Relaxed structures from a DFT study of these cases:
- a Si dangling bond (backed by three Si) with added F near the interface of HfO2 on Si(001)
- a Si dangling bond (backed by three Si) near the interface of HfO2 on Si(001)

They can include metastable forms and reference structures, such as a clean host or a free molecule. Learned potentials proposed many of the starting structures, and made any amorphous part.

A periodic cell (FH4Hf39O90Si104, charge -1), relaxed in r2SCAN:
238
Lattice="10.8885 0 0 0 10.8885 0 -0.3885 -0.5417 31.6355" pbc="T T T"
O 1.305 9.365 0.141
O 1.201 4.203 0.23
Si 7.617 8.386 0.363
Si 0.139 10.501 0.383
Si 5.341 10.713 0.41
Si 2.394 3.106 0.515
Si 10.859 5.215 0.631
Si 7.425 3.182 0.716
Si 5.805 4.975 0.705
Si 2.366 8.232 0.669
Si 1.219 1.355 1.629
Si 9.299 9.495 1.667
Si 6.513 1.342 1.829
Si 9.293 4.037 1.893
Si 3.958 4.113 1.923
Si 6.661 6.802 1.867
Si 3.909 9.507 1.854
Si 1.118 6.766 1.961
Si 7.992 -0.011 3.101
Si 2.55 0.076 3.107
Si 10.715 2.62 3.124
Si 5.259 8.129 3.213
Si 10.599 8.179 3.175
Si 5.204 2.668 3.281
Si 2.567 5.458 3.26
Si 8.017 5.475 3.254
Si 1.118 9.63 4.419
Si 9.334 1.331 4.523
Si 1.178 4.029 4.518
Si 6.639 9.521 4.516
Si 3.858 1.323 4.621
Si 6.608 4.083 4.571
Si 3.878 6.826 4.615
Si 9.325 6.825 4.607
Si 2.485 8.314 5.782
Si 5.282 -0.042 5.917
Si 10.681 -0.004 5.909
Si 2.515 2.704 5.946
Si 7.994 2.698 5.9
Si 10.687 5.405 5.865
Si 7.954 8.17 5.941
Si 5.236 5.424 5.952
Si 1.021 7.009 7.051
Si 1.164 1.334 7.291
Si 6.681 1.288 7.287
Si 3.965 3.969 7.301
Si 9.362 4.053 7.271
Si 6.618 6.782 7.296
Si 3.893 9.499 7.268
Si 9.334 9.516 7.294
F 2.179 6.22 7.868
Si 2.559 -0.022 8.626
Si 8.002 5.41 8.624
Si 8.003 -0.052 8.691
Si 5.322 2.632 8.661
Si 10.713 2.701 8.655
Si 5.226 8.107 8.651
Si 10.67 8.165 8.659
Si 3.257 4.672 9.408
Si 3.902 1.314 10.021
Si 9.382 1.331 10.027
Si 6.661 4.055 9.995
Si 9.353 6.738 10.021
Si 1.228 9.491 9.988
Si 6.597 9.457 10.024
Si 1.157 3.975 10.112
Si 4.007 6.757 10.142
Si 5.226 -0.068 11.382
Si -0.103 -0.024 11.355
Si 2.56 2.637 11.432
Si 8.041 2.736 11.355
Si 5.368 5.375 11.447
Si 10.721 5.398 11.411
Si 2.574 8.134 11.372
Si 7.955 8.065 11.373
Si 6.59 1.405 12.628
Si 9.373 9.474 12.588
Si 3.96 4.006 12.748
Si 1.258 6.746 12.735
Si 1.235 1.268 12.85
Si 9.39 4.036 12.816
Si 3.896 9.454 12.811
Si 6.689 6.691 12.872
Si 8.003 0.025 13.809
Si 10.709 8.127 13.967
Si 2.669 5.386 14.114
Si 2.568 -0.081 14.244
Si -0.098 2.693 14.185
Si 5.286 2.671 14.158
Si 5.247 8.055 14.159
Si 8.049 5.337 14.261
Si 6.701 9.578 15.163
Si 9.252 1.3 15.308
Si 9.509 6.746 15.442
Si 1.331 4.069 15.536
Si 1.141 9.379 15.46
Si 3.983 1.279 15.596
Si 6.617 3.993 15.633
Si 3.944 6.701 15.656
Si 8.137 8.325 16.438
Si 10.344 10.583 16.561
Si 0.37 5.844 16.743
Si 2.009 7.588 16.692
Si 5.579 -0.035 16.767
Si 7.703 2.264 16.809
Si 2.936 2.949 16.911
Si 5.164 5.181 17.12
O 9.192 9.475 17.218
O 7.005 7.633 17.342
O 6.662 1.077 17.37
O 4.053 3.999 17.623
O 10.596 0.422 18.027
H 8.411 2.806 17.996
O 5.027 9.866 17.985
H 2.178 8.028 18.096
O 2.371 2.327 18.323
O 0.003 5.401 18.257
O 5.754 5.748 18.548
Hf 5.981 7.995 19.023
Hf 9.226 10.231 19.304
O 7.712 8.988 19.414
Hf 0.99 1.394 19.459
O 1.676 10.293 19.548
O 3.916 7.885 19.586
Hf 3.681 9.994 19.705
O 10.573 2.837 19.796
O 8.087 0.9 19.893
O 4.324 1.06 19.934
O 8.577 6.154 19.85
O 5.967 3.012 20.035
Hf 10.112 4.859 19.981
Hf 3.929 3.169 20.17
O 10.113 8.746 20.304
Hf 6.825 4.961 20.435
O 2.476 4.559 20.482
O 5.484 9.735 20.639
O 8.496 3.775 20.656
O 10.486 0.377 20.788
Hf 6.244 0.907 20.771
O 6.517 7.134 20.75
O 4.811 5.066 21.045
O 2.079 1.966 21.074
Hf 3.338 6.62 21.134
Hf 8.381 7.852 21.169
Hf 9.209 2.011 21.382
Hf 0.859 9.585 21.476
O 0.352 5.283 21.551
O 1.52 7.651 21.576
O 2.952 10.072 21.64
O 7.625 9.906 21.889
O 7.309 1.95 22.185
O 4.035 2.894 22.227
Hf 1.671 3.812 22.281
O 4.419 7.67 22.333
O 9.141 6.353 22.416
O 6.897 4.95 22.491
O 5.244 0.488 22.647
O -0.222 2.834 22.561
Hf 3.201 0.882 22.733
Hf 5.698 9.12 22.747
O 3.034 5.442 22.931
O 10.185 8.744 22.852
Hf 0.164 6.774 22.998
Hf 5.013 4.535 23.21
O 7.416 7.97 23.245
O 1.07 -0.24 23.266
O 9.224 0.781 23.398
O 2.044 2.266 23.687
Hf 8.622 9.767 23.712
Hf 7.835 6.017 24.012
Hf 0.211 1.491 24.088
Hf 6.784 1.497 24.092
O 0.868 5.053 24.064
O 1.642 7.743 24.34
O 5.976 3.253 24.397
O 6.675 10.365 24.429
O 3.304 -0.237 24.489
O 5.727 6.001 24.509
O 9.939 6.67 24.838
O 4.967 8.603 24.751
Hf 2.621 6.007 24.947
O 3.665 4.255 25.09
O 8.55 4.431 25.21
Hf 1.66 9.593 25.258
O 0.251 2.876 25.538
O 5.136 1.344 25.598
O 8.861 9.631 25.703
O 0.731 0.416 25.797
O 7.997 1.527 25.763
Hf 10.522 4.822 25.767
O 7.655 7.055 25.837
Hf 4.781 10.285 25.893
Hf 5.679 7.267 26.089
Hf 4.39 3.007 26.402
O 1.416 5.683 26.548
O 3.666 6.852 26.483
Hf 9.412 7.788 26.567
O 0.35 8.725 26.721
Hf 7.806 3.3 26.846
O 3.05 9.506 26.784
O 5.949 4.201 26.887
O 6.229 9.21 27.047
Hf 8.01 -0.124 27.308
O 2.512 2.709 27.335
Hf 0.484 1.844 27.358
O 9.781 3.401 27.356
O 9.895 6.01 27.508
O 4.498 0.334 27.938
O 9.82 0.515 27.856
O 7.1 1.712 28.017
Hf 2.351 6.698 28.119
O 6.121 6.745 28.103
O 8.902 8.915 28.211
O 1.435 0.242 28.549
O 4.738 2.963 28.747
O 7.831 4.337 28.738
O 3.685 5.305 28.664
Hf -0.07 9.739 28.685
Hf 3.121 9.954 28.811
Hf 5.864 4.902 28.873
Hf 10.102 4.649 29.017
O 1.634 8.486 28.997
O 0.538 2.997 29.087
Hf 2.513 3.644 29.145
O 6.931 -0.434 29.186
O 1.21 5.393 29.174
O 4.355 8.432 29.215
Hf 6.343 8.491 29.173
Hf 5.639 1.181 29.277
O 7.469 7.358 30.471
O 10.193 10.265 30.499
O 4.407 -0.035 30.623
O 2.789 2.455 30.726
O 5.343 4.861 30.78
H 7.226 2.298 30.865
O 9.763 5.159 30.899
H 2.618 7.006 31.145
O 6.066 9.023 31.545

A periodic cell (FH4Hf39O90Si104, charge -1), relaxed in r2SCAN:
238
Lattice="10.8885 0 0 0 10.8885 0 -0.3885 -0.5417 31.6355" pbc="T T T"
O 1.288 9.339 0.132
O 1.2 4.195 0.223
Si 7.603 8.367 0.364
Si 0.13 10.481 0.387
Si 5.331 10.697 0.413
Si 2.388 3.094 0.512
Si 10.858 5.204 0.64
Si 7.412 3.171 0.713
Si 5.792 4.961 0.703
Si 2.358 8.22 0.677
Si 1.209 1.342 1.615
Si 9.292 9.469 1.67
Si 6.508 1.328 1.829
Si 9.277 4.029 1.891
Si 3.952 4.093 1.927
Si 6.628 6.794 1.855
Si 3.893 9.508 1.86
Si 1.114 6.753 1.971
Si 7.982 -0.034 3.102
Si 2.532 0.079 3.101
Si 10.7 2.594 3.106
Si 8.011 5.498 3.241
Si 5.237 8.115 3.208
Si 10.602 8.168 3.183
Si 5.203 2.653 3.286
Si 2.564 5.434 3.265
Si 1.147 9.591 4.433
Si 9.335 1.305 4.526
Si 1.185 3.97 4.502
Si 6.625 9.495 4.519
Si 3.858 1.304 4.621
Si 6.618 4.075 4.552
Si 3.882 6.797 4.624
Si 9.365 6.812 4.636
Si 10.706 5.325 5.838
Si 2.484 8.239 5.81
Si 5.259 -0.068 5.916
Si 10.674 -0.051 5.901
Si 7.987 2.689 5.893
Si 5.258 5.417 5.95
Si 7.969 8.169 5.93
Si 2.509 2.669 5.95
Si 0.454 7.413 6.601
Si 1.144 1.306 7.28
Si 6.61 1.33 7.27
Si 3.927 4.004 7.309
Si 9.368 4.032 7.261
Si 6.63 6.791 7.284
Si 3.878 9.46 7.268
Si 9.287 9.543 7.31
F 1.901 6.338 8.159
Si 2.539 -0.047 8.616
Si 10.714 2.681 8.648
Si 8.021 5.421 8.605
Si 5.248 8.103 8.649
Si 7.943 0.006 8.677
Si 5.284 2.662 8.672
Si 10.623 8.201 8.676
Si 2.78 5.215 8.94
Si 3.892 1.281 10.014
Si 9.373 1.327 10.021
Si 6.693 4.056 9.982
Si 9.37 6.738 10.022
Si 1.222 9.462 9.992
Si 6.599 9.469 10.021
Si 1.192 3.943 10.11
Si 4.067 6.735 10.163
Si -0.105 -0.036 11.341
Si 5.236 -0.07 11.389
Si 8.045 2.724 11.358
Si 10.742 5.388 11.408
Si 2.584 8.11 11.373
Si 7.957 8.06 11.361
Si 2.571 2.602 11.451
Si 5.407 5.348 11.466
Si 6.591 1.406 12.632
Si 9.367 9.472 12.582
Si 1.256 6.745 12.736
Si 1.198 1.279 12.835
Si 3.961 4.001 12.755
Si 9.384 4.045 12.808
Si 3.89 9.457 12.802
Si 6.681 6.718 12.866
Si 8.002 0.025 13.812
Si 10.701 8.128 13.963
Si 2.663 5.394 14.112
Si 2.555 -0.066 14.222
Si -0.11 2.711 14.189
Si 5.291 2.666 14.16
Si 8.038 5.351 14.249
Si 5.235 8.065 14.163
Si 6.7 9.579 15.165
Si 9.25 1.302 15.31
Si 9.502 6.751 15.442
Si 1.129 9.39 15.45
Si 1.328 4.076 15.538
Si 3.976 1.278 15.589
Si 6.616 4.001 15.63
Si 3.939 6.707 15.659
Si 8.131 8.326 16.446
Si 10.339 10.586 16.567
Si 0.366 5.852 16.745
Si 2.004 7.602 16.686
Si 5.573 -0.034 16.766
Si 7.7 2.27 16.807
Si 2.929 2.947 16.908
Si 5.16 5.186 17.12
O 9.188 9.476 17.217
O 6.995 7.632 17.342
O 6.654 1.086 17.357
O 4.049 4 17.598
O 10.594 0.421 18.029
H 8.406 2.812 17.996
O 5.021 9.871 17.98
H 2.181 8.047 18.086
O 2.363 2.32 18.311
O 0.003 5.408 18.257
O 5.745 5.747 18.548
Hf 5.979 7.994 19.035
Hf 9.226 10.231 19.313
O 7.715 8.984 19.411
Hf 0.993 1.396 19.468
O 1.677 10.294 19.549
O 3.915 7.886 19.586
Hf 3.682 9.997 19.712
O 10.572 2.837 19.792
O 8.087 0.902 19.892
O 4.331 1.06 19.933
O 8.579 6.149 19.851
O 5.973 3.012 20.041
Hf 10.115 4.858 19.987
Hf 3.937 3.169 20.197
O 10.115 8.745 20.308
Hf 6.83 4.957 20.449
O 2.481 4.559 20.486
O 5.49 9.73 20.635
O 8.502 3.775 20.668
O 10.487 0.377 20.79
Hf 6.247 0.901 20.78
O 6.52 7.129 20.753
O 2.084 1.968 21.076
O 4.815 5.064 21.055
Hf 3.34 6.62 21.142
Hf 8.383 7.853 21.177
Hf 9.211 2.008 21.392
Hf 0.862 9.585 21.482
O 0.356 5.284 21.554
O 1.524 7.651 21.578
O 2.956 10.07 21.642
O 7.633 9.904 21.886
O 7.311 1.944 22.194
O 4.039 2.892 22.238
Hf 1.673 3.815 22.291
O 4.425 7.671 22.335
O 9.145 6.355 22.418
O 6.903 4.947 22.5
O 5.243 0.48 22.648
O -0.219 2.835 22.561
Hf 3.199 0.875 22.747
Hf 5.703 9.122 22.759
O 3.036 5.444 22.936
O 10.193 8.746 22.857
Hf 0.169 6.775 23.006
Hf 5.016 4.541 23.224
O 7.423 7.971 23.245
O 1.079 -0.229 23.261
O 9.232 0.779 23.398
O 2.046 2.27 23.691
Hf 8.627 9.768 23.719
Hf 7.845 6.016 24.022
Hf 0.214 1.494 24.095
Hf 6.787 1.496 24.107
O 0.871 5.054 24.068
O 1.645 7.746 24.341
O 5.968 3.249 24.402
O 6.685 10.364 24.424
O 3.306 -0.235 24.497
O 5.738 6.004 24.513
O 9.943 6.669 24.841
O 4.972 8.608 24.754
Hf 2.624 6.011 24.959
O 3.672 4.263 25.098
O 8.556 4.431 25.219
Hf 1.659 9.591 25.272
O 0.257 2.879 25.543
O 5.144 1.339 25.611
O 8.864 9.631 25.707
O 0.731 0.418 25.797
O 8.004 1.528 25.767
Hf 10.529 4.824 25.778
O 7.663 7.06 25.838
Hf 4.774 10.283 25.911
Hf 5.688 7.272 26.096
Hf 4.401 3.01 26.408
O 3.674 6.862 26.483
O 1.424 5.693 26.557
Hf 9.419 7.788 26.576
O 0.352 8.727 26.72
O 3.045 9.511 26.792
Hf 7.819 3.297 26.863
O 5.964 4.199 26.89
O 6.228 9.205 27.051
Hf 8.016 -0.13 27.32
O 2.521 2.707 27.336
Hf 0.492 1.845 27.365
O 9.795 3.406 27.364
O 9.9 6.012 27.515
O 9.824 0.519 27.861
O 4.502 0.323 27.951
O 7.107 1.704 28.025
Hf 2.378 6.71 28.135
O 6.13 6.742 28.104
O 8.909 8.918 28.213
O 1.438 0.244 28.554
O 4.748 2.954 28.741
O 7.841 4.331 28.746
O 3.702 5.297 28.651
Hf -0.068 9.741 28.697
Hf 3.12 9.959 28.834
Hf 5.876 4.898 28.88
Hf 10.124 4.654 29.029
O 1.629 8.492 29.003
O 0.552 3 29.09
Hf 2.527 3.643 29.149
O 6.93 -0.445 29.19
O 1.229 5.398 29.179
O 4.325 8.395 29.189
Hf 6.322 8.483 29.186
Hf 5.649 1.177 29.29
O 7.452 7.341 30.466
O 10.186 10.26 30.503
O 4.393 -0.062 30.615
O 2.794 2.448 30.726
O 5.326 4.841 30.774
H 7.19 2.26 30.857
O 9.771 5.16 30.904
H 2.625 7.001 31.155
O 6.053 9.009 31.526

A periodic cell (FH4Hf39O90Si104, charge -1), relaxed in r2SCAN:
238
Lattice="10.8885 0 0 0 10.8885 0 -0.3885 -0.5417 31.6355" pbc="T T T"
O 1.324 9.343 0.137
O 1.209 4.153 0.242
Si 7.644 8.37 0.362
Si 0.163 10.48 0.397
Si 5.356 10.694 0.416
Si 2.414 3.069 0.523
Si -0.007 5.184 0.646
Si 7.452 3.171 0.72
Si 5.835 4.967 0.715
Si 2.387 8.213 0.67
Si 1.243 1.318 1.662
Si 9.324 9.471 1.675
Si 6.541 1.325 1.823
Si 9.316 4.015 1.915
Si 3.981 4.096 1.911
Si 6.719 6.784 1.879
Si 3.928 9.486 1.862
Si 1.147 6.741 1.962
Si 8.021 -0.025 3.098
Si 10.742 2.603 3.144
Si 2.559 0.019 3.15
Si 5.3 8.114 3.201
Si 10.62 8.142 3.184
Si 5.227 2.653 3.269
Si 2.591 5.425 3.259
Si 8.072 5.466 3.293
Si 9.364 1.298 4.535
Si 1.183 4.032 4.545
Si 1.155 9.527 4.474
Si 6.669 9.512 4.51
Si 3.886 1.306 4.61
Si 6.638 4.058 4.568
Si 3.929 6.793 4.584
Si 9.414 6.784 4.665
Si 2.534 8.179 5.828
Si 10.704 -0.053 5.918
Si 5.308 -0.039 5.91
Si 2.526 2.679 5.93
Si 8.027 2.695 5.907
Si 5.268 5.406 5.948
Si 7.987 8.153 5.92
Si -0.052 5.46 5.99
Si 9.402 4.069 7.248
Si 3.92 9.496 7.239
Si 1.166 1.325 7.283
Si 6.657 1.331 7.278
Si 3.913 4.008 7.302
Si 6.644 6.784 7.284
Si 9.32 9.501 7.302
Si 1.324 6.88 7.42
F 2.415 7.979 8.52
Si 2.546 -0.029 8.613
Si 10.703 2.687 8.64
Si 8.014 5.404 8.605
Si 5.264 8.119 8.634
Si 7.982 -0.028 8.673
Si 5.288 2.665 8.656
Si 2.573 5.319 8.7
Si 10.63 8.134 8.675
Si 3.881 1.311 10.003
Si 9.361 1.341 10.016
Si 1.176 3.997 10.048
Si 6.66 4.069 9.977
Si 3.944 6.734 10.042
Si 9.322 6.74 10.033
Si 1.184 9.5 9.994
Si 6.602 9.473 10.016
Si 8.018 2.74 11.345
Si 5.22 -0.053 11.376
Si -0.128 0.001 11.354
Si 2.546 2.654 11.415
Si 5.322 5.387 11.394
Si 10.726 5.402 11.399
Si 2.561 8.139 11.369
Si 7.936 8.079 11.378
Si 6.577 1.413 12.625
Si 9.355 9.491 12.591
Si 3.944 4.022 12.734
Si 1.245 6.763 12.732
Si 1.193 1.317 12.819
Si 9.37 4.054 12.796
Si 6.628 6.717 12.829
Si 3.876 9.469 12.798
Si 7.984 0.035 13.814
Si 10.69 8.141 13.963
Si 5.273 2.682 14.142
Si 2.648 5.403 14.104
Si 2.545 -0.041 14.207
Si -0.122 2.727 14.184
Si 8.007 5.362 14.219
Si 5.219 8.075 14.155
Si 6.683 9.586 15.163
Si 9.238 1.314 15.306
Si 9.477 6.76 15.424
Si 1.122 9.41 15.44
Si 1.315 4.09 15.536
Si 3.964 1.295 15.582
Si 6.599 4.012 15.616
Si 3.922 6.717 15.652
Si 8.121 8.338 16.439
Si 10.33 10.598 16.561
Si 0.346 5.867 16.733
Si 1.987 7.617 16.676
Si 5.559 -0.021 16.76
Si 7.686 2.284 16.799
Si 2.919 2.96 16.906
Si 5.15 5.198 17.114
O 9.182 9.485 17.214
O 6.991 7.644 17.344
O 6.641 1.098 17.351
O 4.04 4.012 17.602
O 10.589 0.43 18.027
H 8.387 2.827 17.99
O 5.011 9.883 17.98
H 2.164 8.052 18.081
O -0.011 5.423 18.248
O 2.361 2.33 18.314
O 5.741 5.756 18.544
Hf 5.974 8.003 19.032
Hf 9.223 10.237 19.308
O 7.71 8.992 19.415
Hf 0.988 1.401 19.463
O 1.672 10.3 19.549
O 3.909 7.893 19.586
Hf 3.677 10.003 19.708
O 10.571 2.846 19.791
O 8.082 0.907 19.89
O 4.324 1.067 19.938
O 8.575 6.158 19.854
O 5.967 3.018 20.038
Hf 10.112 4.866 19.98
Hf 3.93 3.176 20.187
O 10.11 8.752 20.308
Hf 6.824 4.965 20.442
O 2.476 4.567 20.485
O 5.484 9.738 20.635
O 8.498 3.782 20.659
O 10.482 0.384 20.789
Hf 6.243 0.91 20.776
O 6.514 7.137 20.751
O 2.078 1.974 21.075
O 4.811 5.07 21.052
Hf 3.337 6.626 21.14
Hf 8.379 7.858 21.175
Hf 9.208 2.018 21.385
Hf 0.857 9.591 21.481
O 0.349 5.288 21.553
O 1.52 7.656 21.58
O 2.95 10.077 21.642
O 7.626 9.909 21.89
O 7.309 1.952 22.189
O 4.035 2.898 22.234
Hf 1.668 3.819 22.287
O 4.42 7.677 22.336
O 9.142 6.361 22.421
O 6.899 4.954 22.496
O 5.243 0.488 22.649
O -0.224 2.838 22.562
Hf 3.199 0.883 22.742
Hf 5.699 9.126 22.755
O 3.035 5.448 22.936
O 10.188 8.749 22.857
Hf 0.165 6.778 23.005
Hf 5.014 4.543 23.219
O 7.417 7.975 23.247
O 1.074 -0.23 23.265
O 9.224 0.784 23.403
O 2.043 2.272 23.688
Hf 8.623 9.77 23.719
Hf 7.84 6.019 24.02
Hf 0.211 1.496 24.093
Hf 6.789 1.5 24.101
O 0.869 5.057 24.068
O 1.645 7.748 24.344
O 5.972 3.254 24.398
O 6.679 10.368 24.429
O 3.308 -0.231 24.495
O 5.734 6.005 24.515
O 9.943 6.672 24.843
O 4.971 8.607 24.757
Hf 2.624 6.012 24.957
O 3.67 4.261 25.095
O 8.555 4.433 25.219
Hf 1.663 9.595 25.269
O 0.258 2.879 25.543
O 5.144 1.346 25.609
O 8.864 9.633 25.708
O 0.733 0.42 25.798
O 8.002 1.53 25.769
Hf 10.527 4.825 25.777
O 7.662 7.061 25.84
Hf 4.783 10.287 25.904
Hf 5.686 7.272 26.098
Hf 4.399 3.013 26.407
O 3.673 6.853 26.49
O 1.423 5.687 26.557
Hf 9.419 7.79 26.576
O 0.353 8.73 26.723
O 3.054 9.511 26.79
Hf 7.817 3.3 26.86
O 5.96 4.199 26.893
O 6.232 9.21 27.053
Hf 8.019 -0.125 27.32
O 2.523 2.71 27.342
Hf 0.493 1.844 27.364
O 9.793 3.403 27.363
O 9.902 6.013 27.516
O 9.828 0.518 27.865
O 4.506 0.331 27.95
O 7.109 1.709 28.028
Hf 2.369 6.697 28.135
O 6.131 6.743 28.108
O 8.911 8.92 28.216
O 1.444 0.241 28.55
O 7.842 4.335 28.746
O 3.699 5.298 28.673
Hf -0.062 9.742 28.696
O 4.751 2.961 28.757
Hf 3.129 9.953 28.826
Hf 5.876 4.901 28.884
Hf 10.116 4.648 29.028
O 1.639 8.486 29
O 0.549 2.995 29.092
O 6.938 -0.44 29.193
Hf 2.524 3.635 29.157
O 1.224 5.39 29.183
O 4.351 8.414 29.206
Hf 6.345 8.485 29.186
Hf 5.648 1.177 29.29
O 7.491 7.354 30.463
O 10.216 10.26 30.514
O 4.417 -0.058 30.625
O 2.795 2.424 30.722
O 5.37 4.867 30.792
H 7.258 2.294 30.868
O 9.783 5.131 30.914
H 2.646 6.995 31.143
O 6.075 8.998 31.542

A periodic cell (FH4Hf39O90Si104, net moment 1 μB), relaxed in r2SCAN:
238
Lattice="10.8885 0 0 0 10.8885 0 -0.3885 -0.5417 31.6355" pbc="T T T"
O 1.317 9.36 0.148
O 1.202 4.188 0.248
Si 7.628 8.387 0.366
Si 0.147 10.491 0.38
Si 5.357 10.718 0.413
Si 2.4 3.096 0.516
Si 10.863 5.208 0.631
Si 7.44 3.18 0.717
Si 5.817 4.971 0.704
Si 2.38 8.226 0.665
Si 1.225 1.344 1.632
Si 9.311 9.488 1.672
Si 6.528 1.343 1.833
Si 9.3 4.035 1.898
Si 3.969 4.104 1.92
Si 6.67 6.801 1.866
Si 3.921 9.504 1.852
Si 1.129 6.76 1.955
Si 8.004 -0.015 3.1
Si 2.555 0.061 3.109
Si 10.722 2.614 3.123
Si 5.266 8.126 3.212
Si 10.613 8.17 3.174
Si 5.215 2.663 3.281
Si 2.578 5.451 3.252
Si 8.026 5.475 3.253
Si 1.13 9.61 4.431
Si 9.343 1.324 4.522
Si 1.193 4.02 4.51
Si 6.649 9.517 4.512
Si 3.867 1.313 4.613
Si 6.622 4.079 4.565
Si 3.888 6.812 4.611
Si 9.337 6.822 4.607
Si 2.503 8.287 5.797
Si 5.284 -0.05 5.914
Si 10.688 -0.01 5.905
Si 2.52 2.688 5.939
Si 8.001 2.696 5.898
Si 5.258 5.424 5.947
Si 10.694 5.383 5.859
Si 7.964 8.17 5.936
Si 0.951 7.043 7.023
Si 1.167 1.327 7.286
Si 6.665 1.303 7.279
Si 3.979 3.962 7.287
Si 9.366 4.049 7.276
Si 6.63 6.786 7.293
Si 3.898 9.493 7.276
Si 9.315 9.54 7.29
F 2.094 6.251 8.009
Si 2.557 -0.023 8.622
Si 8.009 5.417 8.62
Si 7.989 -0.029 8.692
Si 5.323 2.636 8.669
Si 10.72 2.693 8.653
Si 5.247 8.112 8.655
Si 10.641 8.193 8.664
Si 2.978 4.996 9.108
Si 3.898 1.308 10.021
Si 9.383 1.335 10.029
Si 6.676 4.061 9.993
Si 9.356 6.74 10.022
Si 1.233 9.488 9.986
Si 6.603 9.469 10.03
Si 1.165 3.964 10.123
Si 4.048 6.767 10.173
Si 5.232 -0.058 11.391
Si -0.104 -0.029 11.352
Si 2.562 2.624 11.45
Si 8.042 2.736 11.36
Si 10.727 5.403 11.419
Si 2.576 8.135 11.382
Si 7.96 8.071 11.376
Si 5.391 5.367 11.466
Si 6.592 1.411 12.634
Si 9.371 9.479 12.597
Si 1.256 6.754 12.742
Si 1.216 1.276 12.846
Si 3.956 4.013 12.754
Si 9.383 4.046 12.817
Si 3.893 9.468 12.812
Si 6.687 6.711 12.876
Si 8.002 0.031 13.816
Si 10.704 8.133 13.975
Si 2.663 5.398 14.116
Si 2.564 -0.066 14.239
Si -0.107 2.706 14.188
Si 5.289 2.675 14.157
Si 5.239 8.068 14.162
Si 8.041 5.347 14.261
Si 6.698 9.584 15.166
Si 9.249 1.307 15.313
Si 9.502 6.754 15.447
Si 1.326 4.077 15.535
Si 1.135 9.391 15.459
Si 3.979 1.289 15.592
Si 6.612 4.002 15.634
Si 3.939 6.711 15.657
Si 8.128 8.33 16.447
Si 10.339 10.588 16.568
Si 0.365 5.851 16.746
Si 2.005 7.599 16.69
Si 5.57 -0.029 16.768
Si 7.698 2.272 16.812
Si 2.926 2.953 16.91
Si 5.157 5.19 17.12
O 9.188 9.478 17.213
O 6.988 7.637 17.335
O 6.655 1.087 17.358
O 4.043 4.009 17.597
O 10.591 0.425 18.028
H 8.406 2.814 17.998
O 5.014 9.873 17.974
H 2.182 8.04 18.091
O 2.362 2.322 18.309
O 0.002 5.4 18.253
O 5.744 5.751 18.546
Hf 5.977 7.995 19.036
Hf 9.226 10.231 19.312
O 7.715 8.983 19.407
Hf 0.992 1.395 19.468
O 1.672 10.291 19.544
O 3.911 7.883 19.581
Hf 3.676 9.994 19.708
O 10.571 2.836 19.794
O 8.575 6.148 19.843
O 8.085 0.9 19.887
O 4.328 1.057 19.931
O 5.971 3.011 20.029
Hf 10.11 4.856 19.985
Hf 3.936 3.165 20.194
O 10.115 8.742 20.302
Hf 6.827 4.955 20.443
O 2.479 4.554 20.484
O 5.487 9.725 20.627
O 8.499 3.774 20.664
O 10.485 0.375 20.789
Hf 6.245 0.897 20.772
O 6.517 7.129 20.753
O 2.084 1.964 21.076
O 4.813 5.059 21.051
Hf 3.336 6.614 21.136
Hf 8.384 7.85 21.171
Hf 9.207 2.007 21.388
Hf 0.858 9.579 21.478
O 0.353 5.279 21.55
O 1.521 7.646 21.576
O 2.95 10.069 21.638
O 7.628 9.902 21.882
O 7.304 1.944 22.184
O 4.046 2.881 22.237
Hf 1.667 3.809 22.286
O 4.418 7.668 22.33
O 9.14 6.348 22.411
O 6.899 4.943 22.495
O 5.244 0.472 22.644
O -0.222 2.83 22.561
Hf 3.201 0.872 22.741
Hf 5.7 9.112 22.748
O 10.184 8.739 22.848
O 3.036 5.436 22.932
Hf 0.163 6.77 22.999
Hf 5.016 4.53 23.219
O 7.42 7.968 23.244
O 1.07 -0.246 23.266
O 9.223 0.778 23.395
O 2.043 2.261 23.687
Hf 8.623 9.764 23.712
Hf 7.837 6.014 24.012
Hf 0.211 1.485 24.09
Hf 6.783 1.493 24.093
O 0.867 5.047 24.061
O 1.639 7.737 24.342
O 5.985 3.253 24.408
O 6.679 10.36 24.43
O 3.302 -0.246 24.492
O 5.727 5.999 24.508
O 4.969 8.598 24.749
O 9.936 6.664 24.836
Hf 2.621 6.001 24.947
O 3.666 4.248 25.088
O 8.55 4.427 25.207
Hf 1.659 9.586 25.261
O 0.251 2.869 25.54
O 5.131 1.339 25.588
O 8.869 9.626 25.702
O 0.73 0.408 25.798
O 7.999 1.522 25.761
Hf 10.52 4.813 25.764
O 7.654 7.05 25.838
Hf 4.785 10.28 25.891
Hf 5.677 7.262 26.09
Hf 4.389 3.001 26.4
O 1.414 5.671 26.544
O 3.663 6.845 26.484
Hf 9.41 7.781 26.567
O 0.353 8.714 26.73
Hf 7.802 3.298 26.841
O 3.055 9.495 26.785
O 5.944 4.201 26.888
O 6.233 9.207 27.045
Hf 8.013 -0.124 27.303
O 2.511 2.704 27.335
Hf 0.483 1.837 27.359
O 9.777 3.392 27.355
O 9.894 6.001 27.506
O 4.497 0.334 27.934
O 9.822 0.507 27.859
O 7.097 1.712 28.011
Hf 2.336 6.686 28.113
O 6.12 6.743 28.105
O 8.898 8.907 28.211
O 1.436 0.233 28.552
O 7.828 4.334 28.738
O 3.678 5.305 28.67
Hf -0.068 9.731 28.68
O 4.735 2.963 28.751
Hf 3.125 9.944 28.804
Hf 5.861 4.9 28.87
Hf 10.094 4.639 29.014
O 1.643 8.477 29.001
O 0.536 2.99 29.089
Hf 2.511 3.638 29.142
O 6.938 -0.431 29.185
O 1.202 5.384 29.176
O 4.383 8.455 29.24
Hf 6.365 8.491 29.166
Hf 5.638 1.178 29.27
O 7.482 7.359 30.478
O 10.195 10.252 30.502
O 4.424 -0.018 30.64
O 2.788 2.449 30.728
O 5.347 4.859 30.784
H 7.257 2.295 30.873
O 9.762 5.146 30.903
H 2.634 6.999 31.145
O 6.088 9.032 31.565
